Relaxed surfaces of CaMg2Bi2 (P-3m1)

Miller indices refer to the conventional cell with roughly a = 4.8 Å, c = 7.7 Å. A slab's termination, or an adsorbate's site, needn't be the most stable one. Unless it was free, the lattice is the bulk crystal's, which may come from another functional.

A (10-11) slab (8 Bi, 4 Ca and 8 Mg atoms), relaxed in r2SCAN:
20
Lattice="4.753 0 0 2.3765 8.7295 0 0 0 28.0492" pbc="T T F"
Mg 2.376 1.815 7.893
Bi 4.751 0.283 8.149
Bi 2.378 4.507 8.767
Ca 4.753 6.743 8.751
Mg 4.753 3.041 9.687
Mg 2.375 8.708 11.096
Bi 4.75 7.168 11.902
Ca 2.376 4.834 12.146
Bi 4.756 2.567 12.573
Mg 2.378 1.054 13.279
Mg 4.752 6.701 14.77
Bi 2.374 5.187 15.477
Ca 4.753 2.92 15.903
Bi 2.38 0.587 16.148
Mg 2.378 7.776 16.953
Mg 2.377 4.713 18.362
Ca 2.376 1.011 19.298
Bi 4.751 3.248 19.282
Bi 2.379 7.471 19.9
Mg 4.754 5.94 20.156

A (10-12) slab (24 Bi, 12 Ca and 24 Mg atoms), relaxed in r2SCAN:
60
Lattice="9.506 0 0 0 11.2709 0 0 0 31.8884" pbc="T T F"
Bi 2.368 2.361 7.819
Bi 7.138 2.361 7.819
Ca 0 0.475 7.855
Mg 4.753 3.776 8.106
Mg 0 3.962 8.062
Bi 4.753 6.05 9.783
Bi 0 6.18 9.82
Mg 2.334 4.409 10.158
Mg 7.172 4.409 10.158
Mg 2.448 1 10.447
Mg 7.058 1 10.447
Ca 2.446 8.201 10.514
Ca 7.06 8.201 10.514
Bi 0 10.496 10.683
Bi 4.753 10.505 10.684
Bi 2.379 2.957 12.705
Bi 7.127 2.957 12.705
Mg 4.753 1.247 12.896
Mg 0 1.305 12.872
Ca 0 5.248 13.088
Ca 4.753 5.228 13.066
Mg 4.753 9.249 13.339
Mg 0 9.196 13.355
Bi 2.381 7.522 13.604
Bi 7.125 7.522 13.604
Bi 0 11.252 15.489
Bi 4.753 11.259 15.545
Mg 2.382 9.591 15.719
Mg 7.124 9.591 15.719
Ca 2.38 2.251 15.944
Ca 7.126 2.251 15.944
Mg 2.382 6.182 16.17
Mg 7.124 6.182 16.17
Bi 4.753 4.514 16.344
Bi 0 4.521 16.4
Bi 2.381 8.251 18.284
Bi 7.125 8.251 18.284
Mg 4.753 6.524 18.549
Mg 0 6.578 18.533
Ca 0 10.526 18.801
Ca 4.753 10.545 18.822
Mg 0 3.198 19.016
Mg 4.753 3.256 18.993
Bi 2.379 1.545 19.183
Bi 7.127 1.545 19.183
Bi 0 5.277 21.205
Bi 4.753 5.268 21.205
Mg 2.448 3.502 21.442
Mg 7.058 3.502 21.442
Ca 2.446 7.573 21.375
Ca 7.06 7.573 21.375
Mg 2.334 0.094 21.73
Mg 7.172 0.094 21.73
Bi 0 9.594 22.069
Bi 4.753 9.724 22.106
Mg 0 0.541 23.826
Mg 4.753 0.726 23.782
Ca 0 4.027 24.033
Bi 2.368 2.141 24.07
Bi 7.138 2.141 24.07

A (20-21) slab (24 Bi, 12 Ca and 24 Mg atoms), relaxed in r2SCAN:
60
Lattice="9.506 0 0 2.3765 15.9369 0 0 0 26.9497" pbc="T T F"
Ca 2.364 15.448 7.905
Mg 4.716 10.902 8.025
Mg 9.525 10.91 8.009
Bi 4.775 13.7 8.276
Bi 9.448 13.709 8.264
Bi 2.366 9.422 8.614
Bi 7.126 9.502 8.606
Mg 2.358 12.443 9.486
Mg 7.122 12.529 9.462
Ca 4.763 7.453 9.683
Ca 9.483 7.464 9.697
Mg 2.429 2.518 9.943
Mg 7.082 2.509 9.968
Bi 2.377 5.318 10.178
Bi 7.116 5.308 10.191
Bi 4.754 1.048 10.511
Bi 9.517 1.142 10.562
Mg 4.744 4.068 11.409
Mg 9.511 4.144 11.376
Ca 4.766 14.774 11.431
Ca 9.481 14.772 11.433
Mg 7.118 9.867 11.537
Mg 2.384 9.851 11.55
Bi 2.374 12.698 12.424
Bi 7.112 12.699 12.407
Bi 4.76 8.537 12.657
Bi 9.503 8.554 12.684
Mg 4.762 1.373 13.423
Mg 9.502 11.397 13.429
Mg 9.51 1.351 13.521
Ca 2.39 6.376 13.471
Ca 7.116 6.372 13.479
Mg 4.744 11.374 13.526
Bi 4.746 4.211 14.293
Bi 9.509 4.193 14.265
Bi 2.394 0.048 14.543
Bi 7.132 0.049 14.525
Mg 2.388 2.881 15.413
Mg 7.122 2.897 15.399
Mg 4.762 8.679 15.54
Ca 2.401 13.912 15.517
Ca 7.117 13.911 15.519
Mg 9.501 8.604 15.573
Bi 9.495 11.606 16.388
Bi 4.752 11.7 16.438
Bi 2.39 7.44 16.759
Bi 7.129 7.43 16.771
Mg 2.424 10.239 16.981
Mg 7.077 10.23 17.007
Ca 4.744 5.295 17.266
Ca 9.529 5.283 17.253
Mg 2.384 0.218 17.488
Mg 7.148 0.305 17.464
Bi 2.38 3.246 18.344
Bi 7.14 3.325 18.335
Bi 2.435 14.975 18.686
Bi 7.107 14.985 18.674
Mg 4.79 1.846 18.925
Mg 9.487 1.838 18.941
Ca 9.518 13.237 19.045

A (0001) slab (4 Bi, 2 Ca and 4 Mg atoms), relaxed in r2SCAN:
10
Lattice="4.753 0 0 -2.3765 4.1162 0 0 0 28.4448" pbc="T T F"
Mg 2.377 1.372 7.79
Bi 0 2.744 8.418
Ca 0 0 10.395
Bi 2.377 1.372 12.241
Mg 0 2.744 13.233
Mg 2.377 1.372 15.212
Bi 0 2.744 16.204
Ca 0 0 18.05
Bi 2.377 1.372 20.027
Mg 0 2.744 20.655
